Relaxed structures from a DFT study of these cases:
- bis(cyclopentadienyl)dimethylhafnium adsorbed on amorphous Ta2O5 with 4.7 OH per nm²
- the reaction O-H* + HfCp2Me2 → O-Hf(C5H5)2Me* + CH4 (HfCp2Me2 = bis(cyclopentadienyl)dimethylhafnium) on amorphous Ta2O5 with 4.7 OH per nm²
- the reaction HfCp2Me2 → Hf(C5H5)2Me* + Me* (HfCp2Me2 = bis(cyclopentadienyl)dimethylhafnium) on amorphous Ta2O5 with 4.7 OH per nm²
- the reaction O-H* + HfCp2Me2 → O-Hf(C5H5)Me2* + CpH (HfCp2Me2 = bis(cyclopentadienyl)dimethylhafnium) on amorphous Ta2O5 with 4.7 OH per nm²

They can include metastable forms and reference structures, such as a clean host or a free molecule. Learned potentials proposed many of the starting structures, and made any amorphous part.

A slab (C11H24HfO66Ta24), relaxed in r2SCAN+rVV10 with the first 49 atoms held:
126
Lattice="11.1278 0 0 -0.443 11.4116 0 0 0 32.5" pbc="T T F"
H 3.724 9.519 6
H 2.882 7.387 6.176
O 2.842 9.295 6.318
O 2.924 6.495 6.567
H 0.595 9.244 6.573
H 1.854 0.684 7.546
O 0.745 9.534 7.479
H 6.773 5.905 7.679
O 9.882 7.999 7.74
O 7.698 6.181 7.752
O 4.599 10.291 7.785
O 2.536 0.328 8.125
O 4.84 5.154 8.054
Ta 2.679 9.712 8.248
Ta 3.183 6.081 8.387
O 7.596 0.341 8.471
O 9.711 10.951 8.577
H 5.228 4.593 8.747
O 1.61 5.16 8.701
O 10.525 2.332 8.774
O 10.202 5.142 8.752
Ta 9.133 6.652 8.841
O 3.209 7.957 8.753
Ta 5.841 0.005 9.033
O 1.934 2.64 8.963
Ta 10.502 9.309 9.037
O 4.866 1.625 9.154
Ta 9.224 1.087 9.33
Ta 0.371 3.85 9.551
O 7.918 2.576 9.663
O 1.227 9.525 9.707
Ta 3.028 1.444 9.814
O 8.508 8.423 9.819
O 3.427 10.754 9.916
O -0.254 7.551 10.129
O 3.652 5.793 10.381
O 8.093 5.995 10.474
O 5.946 4.169 10.618
O 5.814 10.594 10.649
Ta 7.89 4.029 10.814
O 9.86 3.814 10.904
O 9.649 0.663 11.041
O 5.704 8.032 10.97
O 10.435 9.963 11.014
O 1.763 1.004 11.234
O 3.557 2.826 11.165
O 1.224 3.877 11.188
Ta 7.494 7.897 11.373
O 2.809 8.551 11.393
Ta 0.818 8.427 11.541
Ta 4.33 4.611 11.551
Ta 4.376 9.521 11.61
Ta -0.21 11.404 12.218
O 1.228 6.73 12.364
O 7.726 9.404 12.465
O 3.755 11.216 12.509
O -0.051 2.028 12.552
O 8.002 3.517 12.588
Ta 1.943 2.713 12.712
O 10.248 8.102 12.748
O 1.006 9.99 12.713
O 5.382 5.499 12.895
Ta 10.038 3.59 12.977
O 2.924 4.598 12.955
O 9.965 5.437 12.98
O 7.711 6.833 12.999
O 4.829 9.026 13.341
O 3.547 2.295 13.71
O 9.705 11.107 13.699
O 1.612 0.876 13.763
O 0.782 3.923 13.82
Ta 1.742 5.848 13.991
Ta 3.459 0.371 14.082
Ta 9.667 7.002 14.086
O 3.006 7.245 14.164
Ta 8.207 10.142 14.168
O 6.701 11.264 14.243
Ta 6.487 5.968 14.336
O 9.41 3.179 14.747
O 0.174 6.609 14.942
O 8.67 8.47 14.975
O 2.869 10.081 15.026
O 8.341 5.69 15.137
Ta 3.975 8.549 15.127
O 5.65 7.28 15.241
O 6.256 4.37 15.362
O 4.813 0.784 15.456
O 2.461 5.196 15.734
H 3.144 4.517 15.764
Ta 8.026 3.784 15.884
Ta 6.518 0.342 16.057
O 7.343 2.027 16.172
H 0.494 3.318 16.167
O 5.388 9.701 16.153
O 8.002 10.746 16.18
H 6.046 9.097 16.519
H 3.077 6.813 16.699
O 3.365 7.744 16.746
H 8.397 10.298 16.932
H 9.913 1.511 17.208
C 0.47 2.974 17.192
H 0.86 6.389 17.435
H 9.365 6.907 17.354
O 8.609 4.178 17.566
C 10.703 2.022 17.743
O 6.368 0.184 17.965
H 2.129 4.122 18.109
C 1.341 3.394 18.222
C 9.937 6.679 18.242
C 0.191 6.385 18.282
H 5.482 10.883 18.43
Hf 10.194 4.242 18.83
C 11.008 1.874 19.112
C 0.968 2.73 19.413
C 9.414 6.533 19.544
C 0.527 6.089 19.63
H 10.496 1.234 19.813
H 8.378 6.636 19.828
H 1.512 5.841 19.995
H 8.534 2.599 20.362
H 1.429 2.85 20.383
C 10.48 6.175 20.406
C 9.068 3.518 20.628
H 8.323 4.251 20.952
H 9.69 3.283 21.498
H 10.398 5.984 21.465

A slab (C11H24HfO66Ta24), relaxed in r2SCAN+rVV10 with the first 49 atoms held:
126
Lattice="11.1278 0 0 -0.443 11.4116 0 0 0 32.5" pbc="T T F"
H 3.724 9.519 6
H 2.882 7.387 6.176
O 2.842 9.295 6.318
O 2.924 6.495 6.567
H 0.595 9.244 6.573
H 1.854 0.684 7.546
O 0.745 9.534 7.479
H 6.773 5.905 7.679
O 9.882 7.999 7.74
O 7.698 6.181 7.752
O 4.599 10.292 7.785
O 2.536 0.328 8.125
O 4.84 5.154 8.054
Ta 2.679 9.712 8.248
Ta 3.183 6.081 8.387
O 7.596 0.341 8.471
O 9.711 10.951 8.577
H 5.228 4.592 8.747
O 1.61 5.16 8.701
O 10.525 2.332 8.774
O 10.202 5.142 8.752
Ta 9.133 6.652 8.841
O 3.209 7.957 8.753
Ta 5.841 0.005 9.033
O 1.934 2.64 8.963
Ta 10.502 9.309 9.037
O 4.866 1.625 9.154
Ta 9.224 1.087 9.33
Ta 0.372 3.85 9.551
O 7.918 2.576 9.663
O 1.227 9.526 9.707
Ta 3.028 1.444 9.814
O 8.508 8.423 9.819
O 3.427 10.754 9.916
O -0.254 7.551 10.129
O 3.652 5.792 10.381
O 8.093 5.994 10.474
O 5.946 4.169 10.618
O 5.814 10.594 10.649
Ta 7.89 4.029 10.814
O 9.86 3.814 10.904
O 9.649 0.663 11.041
O 5.704 8.032 10.97
O 10.435 9.963 11.014
O 1.763 1.004 11.234
O 3.557 2.826 11.165
O 1.224 3.877 11.188
Ta 7.494 7.897 11.373
O 2.809 8.551 11.393
Ta 0.818 8.427 11.541
Ta 4.33 4.611 11.551
Ta 4.376 9.521 11.61
Ta -0.21 11.404 12.218
O 1.229 6.731 12.364
O 7.725 9.404 12.465
O 3.755 11.217 12.509
O -0.051 2.028 12.553
O 8.002 3.516 12.588
Ta 1.942 2.713 12.712
O 10.247 8.102 12.747
O 1.005 9.989 12.714
O 5.381 5.499 12.895
Ta 10.037 3.59 12.979
O 2.923 4.599 12.955
O 9.964 5.436 12.979
O 7.71 6.832 12.998
O 4.829 9.027 13.341
O 3.547 2.296 13.711
O 9.705 11.107 13.699
O 1.613 0.876 13.762
O 0.782 3.923 13.821
Ta 1.742 5.848 13.991
Ta 3.46 0.372 14.082
Ta 9.666 7.002 14.085
O 3.004 7.247 14.164
Ta 8.207 10.143 14.168
O 6.702 11.267 14.243
Ta 6.486 5.968 14.336
O 9.41 3.181 14.75
O 0.173 6.611 14.94
O 8.671 8.47 14.974
O 2.869 10.082 15.026
O 8.34 5.691 15.136
Ta 3.975 8.549 15.127
O 5.649 7.28 15.241
O 6.255 4.369 15.361
O 4.815 0.786 15.455
O 2.461 5.198 15.734
H 3.139 4.514 15.767
Ta 8.025 3.785 15.886
Ta 6.519 0.343 16.058
O 7.345 2.027 16.176
H 0.482 3.327 16.19
O 5.388 9.701 16.153
O 8.002 10.745 16.18
H 6.045 9.098 16.52
H 3.076 6.814 16.697
O 3.363 7.745 16.746
H 8.396 10.295 16.931
C 0.465 3.003 17.222
H 9.922 1.525 17.273
H 9.326 6.926 17.329
H 0.827 6.436 17.419
O 8.603 4.187 17.568
C 10.709 2.053 17.795
O 6.367 0.183 17.966
H 2.113 4.187 18.111
C 1.334 3.453 18.241
C 9.9 6.714 18.219
C 0.157 6.435 18.264
H 5.477 10.884 18.429
Hf 10.18 4.288 18.84
C 11.019 1.935 19.165
C 0.971 2.809 19.446
C 9.378 6.581 19.523
C 0.495 6.161 19.617
H 8.34 6.678 19.805
H 10.517 1.303 19.88
H 1.482 5.927 19.985
H 8.535 2.647 20.398
H 1.434 2.952 20.411
C 10.445 6.246 20.391
C 9.054 3.58 20.644
H 8.297 4.308 20.95
H 9.677 3.375 21.521
H 10.365 6.068 21.452

A slab (H12O66Ta24), relaxed in r2SCAN+rVV10 with the first 49 atoms held:
102
Lattice="11.1278 0 0 -0.443 11.4116 0 0 0 32.5" pbc="T T F"
H 3.724 9.519 6
H 2.882 7.387 6.176
O 2.842 9.295 6.318
O 2.924 6.495 6.567
H 0.595 9.244 6.573
H 1.854 0.684 7.546
O 0.745 9.534 7.479
H 6.773 5.905 7.679
O 9.882 7.999 7.74
O 7.698 6.181 7.752
O 4.599 10.291 7.785
O 2.536 0.328 8.125
O 4.84 5.154 8.054
Ta 2.679 9.712 8.248
Ta 3.183 6.081 8.387
O 7.596 0.341 8.471
O 9.711 10.951 8.577
H 5.228 4.593 8.747
O 1.61 5.16 8.701
O 10.525 2.332 8.774
O 10.202 5.142 8.752
Ta 9.133 6.652 8.841
O 3.209 7.957 8.753
Ta 5.841 0.005 9.033
O 1.934 2.64 8.963
Ta 10.502 9.309 9.037
O 4.866 1.625 9.154
Ta 9.224 1.087 9.33
Ta 0.371 3.85 9.551
O 7.918 2.576 9.663
O 1.227 9.525 9.707
Ta 3.028 1.444 9.814
O 8.508 8.423 9.819
O 3.427 10.754 9.916
O -0.254 7.551 10.129
O 3.652 5.793 10.381
O 8.093 5.995 10.474
O 5.946 4.169 10.618
O 5.814 10.594 10.649
Ta 7.89 4.029 10.814
O 9.86 3.814 10.904
O 9.649 0.663 11.041
O 5.704 8.032 10.97
O 10.435 9.963 11.014
O 1.763 1.004 11.234
O 3.557 2.826 11.165
O 1.224 3.877 11.188
Ta 7.494 7.897 11.373
O 2.809 8.551 11.393
Ta 0.811 8.427 11.544
Ta 4.327 4.612 11.551
Ta 4.378 9.512 11.611
Ta -0.207 11.404 12.217
O 1.215 6.758 12.401
O 7.701 9.409 12.468
O 3.765 11.203 12.513
O -0.041 2.03 12.562
O 8.009 3.506 12.584
Ta 1.953 2.716 12.717
O 10.199 8.1 12.714
O 0.993 9.982 12.725
O 2.92 4.595 12.949
O 5.372 5.515 12.888
Ta 10.041 3.593 12.974
O 9.952 5.432 12.998
O 7.693 6.827 13.001
O 4.824 8.996 13.34
O 3.571 2.282 13.682
O 9.699 11.11 13.693
O 1.626 0.871 13.769
O 0.791 3.925 13.84
Ta 1.748 5.841 14.013
Ta 3.474 0.371 14.082
Ta 9.651 7.023 14.084
O 3.069 7.156 14.206
Ta 8.194 10.159 14.161
Ta 6.485 5.957 14.327
O 6.705 11.31 14.254
O 9.393 3.172 14.748
O 0.15 6.666 14.914
O 8.654 8.491 14.972
O 2.899 10.065 15.012
Ta 3.996 8.53 15.143
O 8.328 5.693 15.167
O 6.293 4.288 15.262
O 5.662 7.247 15.276
O 4.824 0.786 15.467
O 2.348 5.277 15.811
Ta 8.022 3.773 15.876
Ta 6.526 0.35 16.078
O 5.424 9.687 16.121
O 7.996 10.755 16.178
O 7.365 2.039 16.277
H 1.904 4.577 16.296
H 6.105 9.091 16.458
H 2.987 6.873 16.759
O 3.337 7.784 16.761
H 8.405 10.318 16.929
O 8.616 4.251 17.6
H 8.783 5.134 17.935
O 6.327 0.128 17.97
H 5.451 10.808 18.413

A slab (C12H28HfO66Ta24), relaxed in r2SCAN+rVV10 with the first 49 atoms held:
131
Lattice="11.1278 0 0 -0.443 11.4116 0 0 0 32.5" pbc="T T F"
H 3.724 9.519 6
H 2.882 7.387 6.176
O 2.842 9.295 6.318
O 2.924 6.495 6.567
H 0.595 9.244 6.573
H 1.854 0.684 7.546
O 0.745 9.534 7.479
H 6.773 5.905 7.679
O 9.882 7.999 7.74
O 7.698 6.181 7.752
O 4.599 10.292 7.785
O 2.536 0.328 8.125
O 4.84 5.154 8.054
Ta 2.679 9.712 8.248
Ta 3.183 6.081 8.387
O 7.596 0.341 8.471
O 9.711 10.951 8.577
H 5.228 4.592 8.747
O 1.61 5.16 8.701
O 10.525 2.332 8.774
O 10.202 5.142 8.752
Ta 9.133 6.652 8.841
O 3.209 7.957 8.753
Ta 5.841 0.005 9.033
O 1.934 2.64 8.963
Ta 10.502 9.309 9.037
O 4.866 1.625 9.154
Ta 9.224 1.087 9.33
Ta 0.372 3.85 9.551
O 7.918 2.576 9.663
O 1.227 9.526 9.707
Ta 3.028 1.444 9.814
O 8.508 8.423 9.819
O 3.427 10.754 9.916
O -0.254 7.551 10.129
O 3.652 5.792 10.381
O 8.093 5.994 10.474
O 5.946 4.169 10.618
O 5.814 10.594 10.649
Ta 7.89 4.029 10.814
O 9.86 3.814 10.904
O 9.649 0.663 11.041
O 5.704 8.032 10.97
O 10.435 9.963 11.014
O 1.763 1.004 11.234
O 3.557 2.826 11.165
O 1.224 3.877 11.188
Ta 7.494 7.897 11.373
O 2.809 8.551 11.393
Ta 4.331 4.607 11.547
Ta 0.819 8.424 11.543
Ta 4.372 9.529 11.607
Ta -0.197 11.406 12.211
O 1.231 6.721 12.356
O 7.725 9.406 12.469
O 3.761 11.227 12.518
O -0.049 2.026 12.564
O 7.976 3.512 12.573
Ta 1.93 2.732 12.717
O 1.01 9.987 12.709
O 10.261 8.095 12.772
O 2.914 4.617 12.936
O 5.387 5.482 12.903
Ta 10.004 3.57 12.999
O 9.938 5.426 13.017
O 7.713 6.834 13.016
O 4.838 9.034 13.338
O 3.552 2.33 13.715
O 9.736 11.091 13.711
O 1.635 0.878 13.755
O 0.777 3.929 13.834
Ta 1.741 5.855 13.991
Ta 3.485 0.416 14.089
Ta 9.668 6.995 14.107
O 2.939 7.323 14.188
Ta 8.223 10.151 14.161
O 6.771 11.354 14.246
Ta 6.502 5.939 14.336
O 9.343 3.14 14.699
O 0.178 6.584 14.966
O 8.669 8.477 14.98
Ta 3.982 8.574 15.12
O 2.909 10.133 15.053
O 8.349 5.689 15.209
O 5.619 7.23 15.23
O 6.303 4.297 15.312
O 4.874 0.835 15.445
H 3.32 4.547 15.599
O 2.593 5.179 15.651
Ta 8.03 3.825 16.012
Ta 6.563 0.375 16.054
O 5.455 9.721 16.088
H 10.513 3.439 16.196
O 8.024 10.738 16.186
O 7.394 2.062 16.331
H 1.864 3.033 16.358
H 6.112 9.109 16.44
H 1.25 1.377 16.562
H 3.128 6.898 16.796
O 3.41 7.827 16.786
H 8.336 10.207 16.923
O 9.987 3.635 16.995
C 1.644 2.251 17.093
H 0.757 5.903 17.376
H 10.467 0.198 17.473
H 2.597 1.959 17.546
O 6.358 0.146 17.961
C 7.684 4.59 18.026
H 2.901 4.504 18.126
H 8.134 5.582 18.126
H 6.603 4.69 18.165
C 0.898 5.43 18.337
C 10.462 0.661 18.448
H 5.496 10.79 18.355
H 8.439 1.568 18.542
Hf 0.126 3.053 18.537
C 2.024 4.677 18.728
H 8.076 3.954 18.821
C 9.402 1.406 19
H 1.382 0.227 19.207
C 0.422 0.696 19.356
C -0.038 5.395 19.398
H 10.113 5.856 19.4
C 1.785 4.167 20.027
C 9.839 1.935 20.238
C 0.512 4.623 20.446
C 0.035 1.473 20.466
H 2.46 3.547 20.599
H 9.253 2.546 20.909
H 0.641 1.69 21.332
H 0.038 4.409 21.391

A slab (C7H22HfO66Ta24), relaxed in r2SCAN+rVV10 with the first 49 atoms held:
120
Lattice="11.1278 0 0 -0.443 11.4116 0 0 0 32.5" pbc="T T F"
H 3.724 9.519 6
H 2.882 7.387 6.176
O 2.842 9.295 6.318
O 2.924 6.495 6.567
H 0.595 9.244 6.573
H 1.854 0.684 7.546
O 0.745 9.534 7.479
H 6.773 5.905 7.679
O 9.882 7.999 7.74
O 7.698 6.181 7.752
O 4.599 10.291 7.785
O 2.536 0.328 8.125
O 4.84 5.154 8.054
Ta 2.679 9.712 8.248
Ta 3.183 6.081 8.387
O 7.596 0.341 8.471
O 9.711 10.951 8.577
H 5.228 4.593 8.747
O 1.61 5.16 8.701
O 10.525 2.332 8.774
O 10.202 5.142 8.752
Ta 9.133 6.652 8.841
O 3.209 7.957 8.753
Ta 5.841 0.005 9.033
O 1.934 2.64 8.963
Ta 10.502 9.309 9.037
O 4.866 1.625 9.154
Ta 9.224 1.087 9.33
Ta 0.371 3.85 9.551
O 7.918 2.576 9.663
O 1.227 9.525 9.707
Ta 3.028 1.444 9.814
O 8.508 8.423 9.819
O 3.427 10.754 9.916
O -0.254 7.551 10.129
O 3.652 5.793 10.381
O 8.093 5.995 10.474
O 5.946 4.169 10.618
O 5.814 10.594 10.649
Ta 7.89 4.029 10.814
O 9.86 3.814 10.904
O 9.649 0.663 11.041
O 5.704 8.032 10.97
O 10.435 9.963 11.014
O 1.763 1.004 11.234
O 3.557 2.826 11.165
O 1.224 3.877 11.188
Ta 7.494 7.897 11.373
O 2.809 8.551 11.393
Ta 4.325 4.61 11.547
Ta 0.81 8.427 11.545
Ta 4.377 9.513 11.61
Ta -0.211 11.405 12.219
O 1.223 6.759 12.406
O 7.699 9.406 12.473
O 3.764 11.199 12.516
O -0.047 2.033 12.565
O 8.009 3.509 12.591
Ta 1.95 2.716 12.716
O 10.203 8.096 12.708
O 0.99 9.983 12.724
O 5.363 5.533 12.871
Ta 10.033 3.588 12.995
O 2.923 4.593 12.951
O 9.966 5.428 12.983
O 7.697 6.823 12.988
O 4.83 8.998 13.344
O 3.568 2.277 13.679
O 9.691 11.11 13.693
O 1.62 0.87 13.77
O 0.797 3.923 13.846
Ta 1.747 5.835 14.014
Ta 3.467 0.367 14.084
Ta 9.657 7.01 14.073
O 3.064 7.159 14.218
Ta 8.19 10.153 14.168
Ta 6.48 5.961 14.307
O 6.691 11.293 14.257
O 9.415 3.207 14.784
O 0.15 6.655 14.917
O 8.665 8.481 14.961
O 2.886 10.053 15.003
O 8.316 5.697 15.136
Ta 4.001 8.532 15.135
O 6.268 4.296 15.247
O 5.672 7.253 15.267
O 4.808 0.777 15.474
O 2.365 5.284 15.815
Ta 7.988 3.788 15.88
Ta 6.517 0.34 16.077
O 7.35 2.033 16.227
O 5.391 9.697 16.153
O 7.981 10.726 16.185
H 1.946 4.572 16.305
H 6.013 9.131 16.629
H 3.015 6.859 16.738
O 3.382 7.765 16.775
H 7.691 7.575 16.851
H 8.336 10.238 16.933
O 8.353 4.347 17.621
H 4.884 4.929 17.773
C 7.549 7.594 17.922
O 6.371 0.153 17.98
H 5.322 7.593 18.168
H 5.625 10.809 18.487
C 6.308 7.609 18.617
C 5.346 4.646 18.726
H 9.647 7.515 18.67
H 5.393 3.547 18.752
C 8.588 7.555 18.886
Hf 7.395 5.378 19.01
H 4.668 4.969 19.523
C 6.593 7.591 20.002
C 7.994 7.552 20.171
H 7.866 3.378 20.797
H 5.86 7.567 20.794
C 7.983 4.463 20.921
H 8.519 7.513 21.113
H 9.022 4.645 21.214
H 7.351 4.769 21.761

A slab (C7H22HfO66Ta24), relaxed in r2SCAN+rVV10 with the first 49 atoms held:
120
Lattice="11.1278 0 0 -0.443 11.4116 0 0 0 32.5" pbc="T T F"
H 3.724 9.519 6
H 2.882 7.387 6.176
O 2.842 9.295 6.318
O 2.924 6.495 6.567
H 0.595 9.244 6.573
H 1.854 0.684 7.546
O 0.745 9.534 7.479
H 6.773 5.905 7.679
O 9.882 7.999 7.74
O 7.698 6.181 7.752
O 4.599 10.292 7.785
O 2.536 0.328 8.125
O 4.84 5.154 8.054
Ta 2.679 9.712 8.248
Ta 3.183 6.081 8.387
O 7.596 0.341 8.471
O 9.711 10.951 8.577
H 5.228 4.592 8.747
O 1.61 5.16 8.701
O 10.525 2.332 8.774
O 10.202 5.142 8.752
Ta 9.133 6.652 8.841
O 3.209 7.957 8.753
Ta 5.841 0.005 9.033
O 1.934 2.64 8.963
Ta 10.502 9.309 9.037
O 4.866 1.625 9.154
Ta 9.224 1.087 9.33
Ta 0.372 3.85 9.551
O 7.918 2.576 9.663
O 1.227 9.526 9.707
Ta 3.028 1.444 9.814
O 8.508 8.423 9.819
O 3.427 10.754 9.916
O -0.254 7.551 10.129
O 3.652 5.792 10.381
O 8.093 5.994 10.474
O 5.946 4.169 10.618
O 5.814 10.594 10.649
Ta 7.89 4.029 10.814
O 9.86 3.814 10.904
O 9.649 0.663 11.041
O 5.704 8.032 10.97
O 10.435 9.963 11.014
O 1.763 1.004 11.234
O 3.557 2.826 11.165
O 1.224 3.877 11.188
Ta 7.494 7.897 11.373
O 2.809 8.551 11.393
Ta 4.325 4.61 11.547
Ta 0.809 8.428 11.545
Ta 4.377 9.513 11.61
Ta -0.212 11.405 12.219
O 1.223 6.76 12.406
O 7.698 9.405 12.474
O 3.763 11.198 12.516
O -0.047 2.033 12.564
O 8.009 3.51 12.591
Ta 1.95 2.716 12.716
O 10.202 8.096 12.708
O 0.99 9.983 12.724
O 5.364 5.531 12.873
Ta 10.034 3.589 12.993
O 2.923 4.593 12.951
O 9.968 5.429 12.982
O 7.697 6.822 12.988
O 4.829 8.999 13.345
O 3.567 2.276 13.679
O 9.689 11.11 13.692
O 1.619 0.87 13.77
O 0.797 3.923 13.846
Ta 1.749 5.835 14.014
Ta 3.465 0.366 14.084
Ta 9.657 7.01 14.073
O 3.067 7.157 14.218
Ta 8.189 10.152 14.169
Ta 6.48 5.961 14.309
O 6.689 11.289 14.257
O 9.417 3.204 14.782
O 0.151 6.655 14.916
O 8.665 8.479 14.963
O 2.885 10.052 15.003
O 8.318 5.695 15.133
Ta 4.001 8.532 15.136
O 6.268 4.3 15.254
O 5.674 7.255 15.267
O 4.806 0.776 15.473
O 2.364 5.282 15.815
Ta 7.992 3.786 15.878
Ta 6.515 0.34 16.077
O 7.35 2.031 16.22
O 5.387 9.696 16.162
O 7.979 10.726 16.186
H 1.932 4.575 16.303
H 6.004 9.131 16.645
H 3.008 6.856 16.733
O 3.378 7.761 16.773
H 7.697 7.553 16.871
H 8.333 10.237 16.935
O 8.37 4.338 17.617
H 4.906 4.8 17.83
C 7.53 7.564 17.94
O 6.368 0.163 17.981
H 5.298 7.509 18.132
H 5.607 10.824 18.486
C 6.273 7.545 18.603
H 9.611 7.534 18.738
H 5.467 3.444 18.814
C 5.383 4.54 18.782
C 8.547 7.546 18.928
Hf 7.41 5.34 19.028
H 4.7 4.846 19.581
C 6.524 7.527 19.995
C 7.922 7.523 20.199
H 7.995 3.35 20.791
H 5.771 7.477 20.768
C 8.068 4.438 20.921
H 9.103 4.663 21.202
H 8.424 7.492 21.153
H 7.436 4.709 21.773

A slab (C7H22HfO66Ta24), relaxed in r2SCAN+rVV10 with the first 49 atoms held:
120
Lattice="11.1278 0 0 -0.443 11.4116 0 0 0 32.5" pbc="T T F"
H 3.724 9.519 6
H 2.882 7.387 6.176
O 2.842 9.295 6.318
O 2.924 6.495 6.567
H 0.595 9.244 6.573
H 1.854 0.684 7.546
O 0.745 9.534 7.479
H 6.773 5.905 7.679
O 9.882 7.999 7.74
O 7.698 6.181 7.752
O 4.599 10.292 7.785
O 2.536 0.328 8.125
O 4.84 5.154 8.054
Ta 2.679 9.712 8.248
Ta 3.183 6.081 8.387
O 7.596 0.341 8.471
O 9.711 10.951 8.577
H 5.228 4.592 8.747
O 1.61 5.16 8.701
O 10.525 2.332 8.774
O 10.202 5.142 8.752
Ta 9.133 6.652 8.841
O 3.209 7.957 8.753
Ta 5.841 0.005 9.033
O 1.934 2.64 8.963
Ta 10.502 9.309 9.037
O 4.866 1.625 9.154
Ta 9.224 1.087 9.33
Ta 0.372 3.85 9.551
O 7.918 2.576 9.663
O 1.227 9.526 9.707
Ta 3.028 1.444 9.814
O 8.508 8.423 9.819
O 3.427 10.754 9.916
O -0.254 7.551 10.128
O 3.652 5.792 10.381
O 8.093 5.994 10.474
O 5.946 4.169 10.618
O 5.814 10.594 10.649
Ta 7.89 4.029 10.814
O 9.86 3.814 10.904
O 9.649 0.663 11.041
O 5.704 8.032 10.97
O 10.435 9.963 11.014
O 1.763 1.004 11.234
O 3.557 2.826 11.165
O 1.224 3.877 11.188
Ta 7.494 7.897 11.373
O 2.809 8.551 11.393
Ta 0.812 8.428 11.545
Ta 4.329 4.612 11.551
Ta 4.377 9.516 11.607
Ta -0.21 11.408 12.214
O 1.213 6.757 12.398
O 7.711 9.412 12.461
O 3.749 11.209 12.498
O -0.048 2.035 12.557
O 8.008 3.51 12.588
Ta 1.948 2.719 12.716
O 10.212 8.107 12.729
O 0.998 9.991 12.72
O 2.923 4.592 12.95
O 5.373 5.515 12.888
Ta 10.04 3.597 12.98
O 9.952 5.437 12.985
O 7.693 6.831 13
O 4.836 9.025 13.338
O 3.561 2.274 13.679
O 9.704 11.11 13.698
O 1.607 0.876 13.771
O 0.79 3.93 13.841
Ta 1.761 5.843 14.009
Ta 3.45 0.362 14.067
Ta 9.658 7.014 14.086
O 3.078 7.18 14.158
Ta 8.202 10.15 14.155
O 6.707 11.298 14.236
Ta 6.478 5.968 14.331
O 9.405 3.181 14.761
O 0.155 6.64 14.92
O 8.657 8.485 14.971
O 2.877 10.065 15.01
O 8.327 5.686 15.147
Ta 3.984 8.534 15.129
O 6.264 4.325 15.301
O 5.664 7.275 15.264
O 4.802 0.778 15.451
O 2.414 5.324 15.789
Ta 8.009 3.785 15.869
Ta 6.507 0.343 16.041
O 5.4 9.697 16.137
O 7.347 2.026 16.204
O 7.988 10.731 16.181
H 1.929 4.755 16.4
H 6.078 9.089 16.456
H 3.001 6.841 16.685
O 3.33 7.765 16.734
H 8.326 10.199 16.906
H 0.615 3.509 17.139
O 8.55 4.179 17.605
H 0.487 5.194 17.703
H 9.485 0.899 17.833
O 6.332 0.17 17.957
C 0.573 4.149 18.032
H 5.489 10.818 18.378
H 1.505 4.028 18.589
C 9.643 1.271 18.836
H 0.736 1.316 19.019
Hf 9.8 3.722 19.055
C 10.896 1.503 19.457
H 7.566 1.608 19.537
C 8.625 1.663 19.739
H 9.71 6.28 20.016
C 9.59 5.327 20.549
C 10.651 2.037 20.742
C 9.252 2.139 20.918
H 8.606 5.352 21.031
H 10.338 5.302 21.348
H 0.274 2.347 21.453
H 8.752 2.526 21.793
